Relaxed structures from a DFT study of P on Si's site at the perfect screw dislocation in SiC (F-43m)

They can include metastable forms and reference structures, such as a clean host or a free molecule. Learned potentials proposed many of the starting structures, and made any amorphous part.

The defect in the dipole's cell (C288PSi287, charge +1), relaxed in r2SCAN:
576
Lattice="16.3671 -15.1168 1.5399 15.8743 15.1168 -1.5401 0 0 12.3218" pbc="T T T"
Si 23.153 7.869 -0.747
C 10.64 7.19 -0.567
C 21.361 7.27 -0.587
Si 10.642 5.305 -0.518
Si 12.422 7.829 -0.463
Si 19.551 10.425 -0.458
C 14.235 4.708 -0.381
C 19.58 4.761 -0.436
Si 16.008 5.358 -0.376
C 16 7.244 -0.409
Si 17.778 7.892 -0.438
C 12.419 9.715 -0.434
C 17.77 9.779 -0.397
Si 14.193 10.364 -0.364
Si 14.261 2.822 -0.272
C 14.173 12.25 -0.253
Si 15.937 12.909 -0.221
C 10.924 -0.393 0.049
Si 31.344 0.306 0.019
C 15.879 14.795 -0.026
Si 4.423 0.368 0.069
C 19.772 -2.81 0.312
Si 10.877 -2.281 0.297
C 4.373 2.249 0.298
Si 27.695 2.782 0.324
Si 21.543 -2.17 0.37
C 25.906 2.112 0.413
C 9.128 -2.992 0.524
Si 6.147 2.868 0.504
Si 9.095 -4.819 0.602
C 6.142 4.755 0.583
C 23.4 -5.346 0.667
Si 24.063 5.343 0.694
C 24.064 7.227 0.739
C 7.285 -5.365 0.842
Si 7.937 5.339 0.816
C 7.942 7.23 0.771
Si 25.187 -4.751 0.909
C 22.263 4.77 0.929
Si 9.736 7.827 0.929
C 25.167 -2.821 0.986
Si 22.242 2.918 0.996
Si 20.462 7.906 0.989
C 20.46 9.796 1.036
Si 5.422 -2.137 1.145
C 8.271 -0.462 1.122
C 9.805 2.144 1.075
C 11.551 4.685 1.067
Si 13.33 5.327 1.134
Si 18.681 5.386 1.113
C 13.321 7.214 1.095
C 18.679 7.27 1.086
Si 15.099 7.861 1.132
Si 11.519 10.34 1.092
C 3.65 -2.8 1.202
Si 26.959 -2.257 1.213
C 20.487 2.255 1.214
Si 11.575 2.796 1.178
C 16.908 4.737 1.174
C 15.089 9.747 1.168
Si 16.865 10.397 1.17
C 15.165 2.194 1.307
Si 16.927 2.852 1.282
C 16.837 12.283 1.284
Si 20.478 0.376 1.44
C 26.85 -0.378 1.46
C 18.76 -0.292 1.541
Si 9.948 0.266 1.462
Si 15.225 0.308 1.512
Si 28.661 0.279 1.546
C 13.475 -0.351 1.558
C 5.318 -0.257 1.577
Si 1.753 0.339 1.55
C 15.41 -12.923 1.749
Si 13.519 -2.236 1.748
Si 17.178 -12.267 1.772
C 17.087 -2.832 1.769
Si 18.85 -2.177 1.784
C 28.601 2.16 1.81
Si 3.475 2.875 1.841
C 17.154 -10.38 1.879
Si 13.577 -9.794 1.916
Si 18.93 -9.734 1.941
Si 15.346 -7.258 1.919
C 15.337 -5.37 1.883
Si 17.111 -4.72 1.882
C 11.756 -2.89 1.853
C 11.791 -10.445 1.981
C 13.566 -7.907 1.955
C 18.925 -7.845 1.967
C 20.706 -5.316 2.016
Si 11.764 -4.774 1.958
C 22.506 -2.794 2.05
Si 8.181 -2.25 2.01
Si 9.984 -7.288 2.121
Si 20.708 -7.21 2.064
C 9.986 -5.41 2.122
Si 22.497 -4.705 2.145
Si 6.998 0.444 2.106
C 7.053 2.309 2.097
Si 24.997 2.794 2.087
C 24.97 4.679 2.162
Si 23.156 7.878 2.333
Si 6.378 -4.696 2.445
C 8.858 4.698 2.429
C 26.105 -5.407 2.467
C 6.386 -2.795 2.54
P 23.112 0.44 2.49
C 23.165 2.246 2.505
Si 8.859 2.805 2.494
Si 21.36 5.392 2.506
C 10.636 7.208 2.514
C 21.364 7.272 2.494
Si 24.296 -2.268 2.564
C 19.582 4.761 2.645
Si 10.644 5.316 2.563
Si 12.42 7.836 2.617
Si 17.776 7.89 2.643
C 12.411 9.724 2.647
Si 19.549 10.419 2.621
C 27.875 -2.89 2.737
C 14.231 4.703 2.7
Si 16.006 5.355 2.705
C 15.999 7.241 2.671
C 17.769 9.775 2.683
Si 14.189 10.368 2.717
Si 2.729 -2.176 2.808
Si 29.642 -2.238 2.843
C 12.481 2.16 2.782
C 17.83 2.227 2.843
Si 14.253 2.815 2.81
Si 19.588 2.882 2.755
C 14.163 12.256 2.829
Si 15.931 12.911 2.861
C 29.591 -0.352 3.036
C 21.487 -0.229 3.004
Si 12.534 0.279 3.046
Si 17.873 0.342 3.044
C 10.732 -0.376 3.134
C 2.63 -0.293 3.058
C 16.131 -0.32 3.08
Si 26.076 0.275 3.123
Si 31.347 0.307 3.082
Si 4.365 0.359 3.142
C 15.865 14.797 3.058
C 18.076 -12.891 3.29
Si 14.505 -12.301 3.322
C 14.422 -2.866 3.304
Si 16.183 -2.207 3.273
C 14.477 -10.413 3.432
Si 16.256 -9.761 3.427
C 18.019 -5.333 3.449
Si 14.439 -4.752 3.415
C 19.781 -2.787 3.39
Si 10.835 -2.252 3.377
C 4.371 2.25 3.379
Si 27.701 2.797 3.415
C 19.827 -10.357 3.488
C 16.246 -7.873 3.46
Si 12.669 -7.287 3.513
Si 18.026 -7.226 3.49
C 12.666 -5.402 3.484
Si 19.8 -4.691 3.511
Si 21.557 -2.151 3.457
C 24.359 -0.437 3.45
C 25.923 2.143 3.516
Si 10.894 -9.812 3.568
Si 21.607 -9.727 3.628
C 10.887 -7.932 3.616
C 21.607 -7.844 3.637
C 9.046 -2.821 3.6
Si 6.136 2.923 3.595
C 23.404 -5.36 3.748
Si 9.066 -4.744 3.679
C 6.138 4.785 3.67
Si 23.399 -7.249 3.796
Si 24.059 5.34 3.776
C 24.063 7.225 3.815
C 7.28 -5.348 3.923
Si 7.94 5.346 3.898
C 7.942 7.235 3.854
Si 25.214 -4.814 3.984
C 22.267 4.745 4.004
Si 9.735 7.832 4.025
C 25.243 -2.975 4.056
Si 22.258 2.868 4.111
C 11.545 4.675 4.147
Si 20.458 7.905 4.069
C 20.454 9.789 4.117
Si 5.424 -2.159 4.223
C 9.785 2.117 4.177
Si 13.327 5.323 4.214
Si 18.68 5.384 4.194
C 13.32 7.212 4.174
C 18.677 7.268 4.166
Si 15.099 7.86 4.211
C 15.09 9.747 4.246
Si 11.516 10.34 4.184
Si 16.867 10.398 4.249
C 3.65 -2.811 4.281
Si 27 -2.282 4.291
C 20.493 2.25 4.298
Si 11.565 2.781 4.265
C 16.907 4.736 4.254
C 15.164 2.194 4.384
Si 16.926 2.852 4.362
C 16.84 12.286 4.361
C 27.03 -0.393 4.539
Si 20.55 0.38 4.54
C 13.473 -0.354 4.605
C 5.259 -0.292 4.634
C 18.795 -0.284 4.606
Si 1.75 0.339 4.641
Si 15.221 0.307 4.573
Si 28.735 0.277 4.628
Si 6.979 0.417 4.623
Si 9.901 0.241 4.72
C 15.409 -12.924 4.826
Si 13.515 -2.239 4.816
Si 17.177 -12.268 4.85
C 11.752 -2.896 4.909
C 17.091 -2.828 4.851
Si 18.856 -2.17 4.868
C 28.617 2.161 4.89
Si 3.474 2.875 4.924
C 17.154 -10.381 4.958
Si 13.579 -9.789 4.999
Si 18.93 -9.736 5.02
C 13.568 -7.903 5.038
C 18.924 -7.849 5.047
Si 15.348 -7.255 5.001
C 15.339 -5.368 4.965
Si 11.763 -4.778 5.026
Si 17.114 -4.718 4.964
C 11.797 -10.435 5.067
Si 20.706 -7.217 5.143
C 20.7 -5.326 5.094
C 22.488 -2.82 5.112
C 24.363 -0.457 5.133
Si 9.983 -7.29 5.184
C 9.982 -5.411 5.17
Si 22.487 -4.715 5.22
C 7.042 2.24 5.155
Si 24.96 2.806 5.186
C 24.97 4.694 5.246
Si 8.175 -2.301 5.267
Si 23.154 7.87 5.414
Si 6.367 -4.71 5.533
Si 24.291 -2.293 5.479
C 8.849 4.691 5.508
C 26.1 -5.4 5.576
C 6.368 -2.823 5.642
C 8.264 -0.471 5.607
C 23.163 2.244 5.608
Si 8.839 2.797 5.573
Si 10.641 5.306 5.643
Si 21.358 5.395 5.577
C 10.639 7.192 5.592
C 21.361 7.271 5.57
C 19.581 4.759 5.724
Si 12.422 7.831 5.698
Si 17.778 7.892 5.723
C 12.418 9.717 5.726
Si 19.551 10.425 5.702
C 27.868 -2.892 5.84
Si 19.588 2.878 5.835
C 14.235 4.708 5.78
Si 16.008 5.358 5.785
C 16 7.244 5.752
C 17.77 9.779 5.764
Si 14.193 10.365 5.797
Si 2.734 -2.171 5.887
Si 29.636 -2.24 5.936
C 12.499 2.164 5.863
C 17.828 2.225 5.922
Si 14.261 2.822 5.889
C 14.172 12.251 5.908
Si 15.936 12.909 5.939
Si 26.017 0.249 6.031
C 29.586 -0.354 6.146
C 2.66 -0.287 6.142
C 21.383 -0.288 6.124
Si 12.618 0.279 6.124
Si 17.873 0.34 6.112
Si 23.098 0.425 6.14
C 15.878 14.795 6.133
C 10.924 -0.392 6.21
C 16.118 -0.32 6.154
Si 31.341 0.306 6.179
Si 4.423 0.368 6.23
C 18.073 -12.891 6.372
Si 14.51 -12.296 6.404
C 14.412 -2.861 6.383
Si 16.177 -2.206 6.351
C 14.481 -10.411 6.512
Si 16.257 -9.761 6.508
C 16.246 -7.874 6.541
C 18.016 -5.34 6.53
Si 14.435 -4.748 6.495
C 19.772 -2.809 6.473
Si 10.878 -2.281 6.457
Si 21.543 -2.16 6.534
C 4.373 2.249 6.459
Si 27.689 2.784 6.486
C 19.827 -10.356 6.57
Si 12.666 -7.28 6.594
Si 18.025 -7.229 6.57
C 12.659 -5.394 6.564
Si 19.795 -4.7 6.592
C 25.905 2.119 6.576
Si 10.889 -9.802 6.65
Si 21.606 -9.72 6.719
C 10.881 -7.914 6.697
C 21.607 -7.836 6.722
C 9.129 -2.991 6.685
Si 6.147 2.868 6.665
C 6.142 4.755 6.744
C 23.399 -5.343 6.828
Si 9.096 -4.818 6.762
Si 23.401 -7.239 6.879
Si 24.062 5.35 6.859
C 7.942 7.23 6.932
C 24.065 7.233 6.901
C 7.285 -5.364 7.002
Si 7.937 5.339 6.976
Si 25.184 -4.741 7.069
C 25.162 -2.809 7.146
C 22.26 4.785 7.086
Si 9.736 7.829 7.088
Si 20.463 7.906 7.149
C 9.805 2.144 7.236
Si 22.253 2.93 7.168
C 11.551 4.685 7.228
C 18.68 7.27 7.246
C 20.461 9.796 7.196
Si 5.422 -2.137 7.306
C 8.271 -0.462 7.282
Si 11.575 2.796 7.339
C 16.909 4.736 7.335
Si 13.33 5.327 7.294
Si 18.683 5.385 7.274
C 13.321 7.214 7.256
Si 15.099 7.861 7.292
C 15.089 9.747 7.329
Si 11.517 10.343 7.252
Si 16.865 10.397 7.331
C 3.65 -2.8 7.363
Si 26.955 -2.25 7.373
C 20.492 2.251 7.377
Si 16.928 2.851 7.443
C 16.836 12.283 7.444
C 15.165 2.194 7.467
C 26.844 -0.373 7.618
Si 9.948 0.266 7.623
Si 20.482 0.362 7.616
C 13.476 -0.351 7.718
C 5.318 -0.257 7.738
C 18.752 -0.293 7.697
Si 1.752 0.339 7.71
Si 15.227 0.308 7.671
Si 28.654 0.281 7.706
C 15.409 -12.924 7.91
Si 17.177 -12.267 7.933
C 17.084 -2.834 7.929
Si 13.52 -2.236 7.909
Si 18.847 -2.178 7.945
C 17.154 -10.38 8.039
C 15.336 -5.371 8.044
Si 17.11 -4.721 8.043
C 11.756 -2.889 8.013
C 28.6 2.162 7.971
Si 3.475 2.875 8.002
C 11.792 -10.442 8.143
Si 13.576 -9.794 8.077
Si 18.93 -9.735 8.101
C 13.566 -7.906 8.116
C 18.925 -7.846 8.128
Si 15.346 -7.258 8.08
Si 11.765 -4.772 8.119
Si 20.707 -7.21 8.225
C 20.705 -5.317 8.177
C 22.506 -2.792 8.212
Si 8.182 -2.25 8.171
Si 9.985 -7.285 8.283
C 9.986 -5.408 8.283
Si 22.496 -4.698 8.307
Si 6.998 0.444 8.267
C 7.053 2.309 8.257
Si 24.981 2.808 8.26
C 24.98 4.695 8.324
Si 23.156 7.88 8.495
C 26.104 -5.405 8.626
Si 6.378 -4.696 8.606
C 8.857 4.698 8.59
C 6.386 -2.795 8.7
Si 24.299 -2.25 8.742
Si 23.117 0.446 8.654
C 23.173 2.309 8.662
Si 8.859 2.805 8.655
Si 10.644 5.316 8.723
Si 21.361 5.397 8.667
C 10.636 7.207 8.674
C 21.363 7.276 8.657
C 19.582 4.762 8.806
C 15.999 7.241 8.832
Si 12.42 7.837 8.778
Si 17.777 7.89 8.803
C 12.411 9.724 8.807
C 17.769 9.775 8.844
Si 19.549 10.419 8.782
C 27.873 -2.887 8.897
C 12.481 2.16 8.943
Si 19.591 2.881 8.913
C 14.231 4.703 8.86
Si 16.006 5.355 8.866
Si 14.189 10.369 8.877
Si 2.729 -2.176 8.969
Si 29.64 -2.237 9.003
C 17.83 2.226 9.004
Si 14.254 2.815 8.97
C 14.163 12.257 8.989
Si 15.931 12.911 9.022
C 29.592 -0.35 9.194
C 2.629 -0.293 9.218
C 16.129 -0.321 9.241
C 21.438 -0.256 9.18
Si 12.535 0.279 9.207
Si 17.871 0.341 9.203
Si 31.347 0.307 9.241
C 15.865 14.797 9.218
C 10.733 -0.376 9.295
Si 26.069 0.269 9.293
Si 4.365 0.359 9.302
Si 16.182 -2.207 9.434
C 18.075 -12.892 9.451
Si 14.503 -12.301 9.483
C 14.421 -2.866 9.465
Si 10.835 -2.252 9.538
C 4.371 2.25 9.54
C 14.477 -10.413 9.593
C 19.827 -10.358 9.649
Si 16.255 -9.762 9.588
C 16.245 -7.874 9.621
C 12.667 -5.401 9.645
C 18.015 -5.338 9.61
Si 14.439 -4.751 9.576
C 19.77 -2.8 9.551
Si 21.538 -2.141 9.607
C 24.39 -0.456 9.643
Si 27.701 2.798 9.575
Si 10.896 -9.805 9.729
Si 12.671 -7.284 9.674
Si 18.024 -7.228 9.651
Si 19.795 -4.695 9.671
C 25.926 2.146 9.679
Si 21.607 -9.728 9.789
C 10.89 -7.926 9.777
C 21.606 -7.845 9.798
Si 9.066 -4.742 9.84
C 9.047 -2.82 9.761
Si 6.136 2.923 9.755
C 6.138 4.784 9.831
C 23.404 -5.362 9.909
Si 24.059 5.343 9.935
Si 23.398 -7.249 9.957
C 7.943 7.233 10.015
C 24.063 7.228 9.978
C 7.28 -5.346 10.084
Si 25.215 -4.821 10.147
Si 7.94 5.344 10.059
C 25.248 -2.99 10.225
Si 22.262 2.875 10.246
C 22.264 4.754 10.173
Si 9.737 7.827 10.187
Si 20.459 7.905 10.232
C 9.785 2.117 10.338
C 11.545 4.675 10.308
C 13.32 7.212 10.334
C 18.677 7.268 10.327
C 20.454 9.789 10.28
Si 11.517 10.338 10.345
C 3.65 -2.811 10.441
Si 5.424 -2.159 10.384
Si 11.565 2.781 10.426
C 16.907 4.736 10.415
Si 13.327 5.323 10.374
Si 18.68 5.385 10.353
Si 15.099 7.86 10.372
C 15.09 9.748 10.407
Si 16.867 10.398 10.41
Si 27 -2.283 10.453
C 15.164 2.194 10.545
C 20.494 2.252 10.458
Si 16.926 2.851 10.521
C 16.84 12.286 10.522
C 27.044 -0.393 10.703
Si 15.221 0.307 10.735
Si 20.535 0.374 10.678
C 13.473 -0.354 10.767
C 5.259 -0.292 10.795
C 18.784 -0.287 10.776
Si 1.75 0.339 10.802
Si 28.742 0.278 10.789
Si 6.979 0.417 10.784
Si 9.901 0.241 10.881
C 15.41 -12.923 10.986
Si 17.177 -12.268 11.011
C 17.088 -2.83 11.013
Si 13.515 -2.239 10.977
Si 18.852 -2.173 11.026
C 17.154 -10.381 11.119
C 15.338 -5.368 11.126
Si 17.112 -4.72 11.124
C 11.752 -2.895 11.071
C 28.62 2.162 11.05
Si 3.474 2.874 11.085
C 11.799 -10.433 11.227
Si 13.58 -9.789 11.16
Si 18.93 -9.737 11.181
C 13.569 -7.903 11.199
C 18.923 -7.85 11.208
Si 15.347 -7.256 11.162
Si 11.763 -4.777 11.187
Si 9.984 -7.288 11.344
Si 20.705 -7.218 11.303
C 9.983 -5.41 11.332
C 20.699 -5.328 11.255
C 22.487 -2.822 11.272
C 24.391 -0.476 11.33
C 7.042 2.24 11.316
Si 24.971 2.8 11.334
Si 22.486 -4.715 11.378
Si 8.175 -2.301 11.428
C 24.969 4.689 11.405
Si 24.295 -2.313 11.644
C 26.103 -5.408 11.739
Si 6.367 -4.71 11.695
Si 8.839 2.796 11.734
C 8.849 4.691 11.669
Si 21.357 5.394 11.738
C 6.368 -2.823 11.803
C 8.264 -0.471 11.768
C 23.164 2.235 11.766
C 27.871 -2.895 12.002
Si 2.734 -2.171 12.048
C 12.499 2.164 12.024
Si 19.585 2.882 11.987
Si 29.638 -2.24 12.097
C 17.827 2.226 12.083
Si 26.038 0.24 12.193
Si 23.071 0.428 12.223
C 29.591 -0.354 12.309
C 2.66 -0.287 12.303
C 16.117 -0.32 12.318
C 21.388 -0.29 12.292
Si 12.617 0.279 12.285
Si 17.869 0.341 12.274
C 18.073 -12.891 12.533
C 14.412 -2.861 12.545
Si 16.176 -2.206 12.513
Si 14.512 -12.295 12.564
C 14.482 -10.41 12.673
C 19.827 -10.356 12.731
Si 16.257 -9.761 12.669
C 16.247 -7.874 12.702
Si 18.025 -7.229 12.731
C 12.658 -5.395 12.726
C 18.016 -5.34 12.69
Si 14.435 -4.748 12.656
Si 10.89 -9.804 12.809
Si 12.666 -7.281 12.755
Si 19.794 -4.701 12.751
Si 21.606 -9.721 12.879
C 10.881 -7.915 12.858
C 21.607 -7.837 12.883
Si 23.401 -7.242 13.039
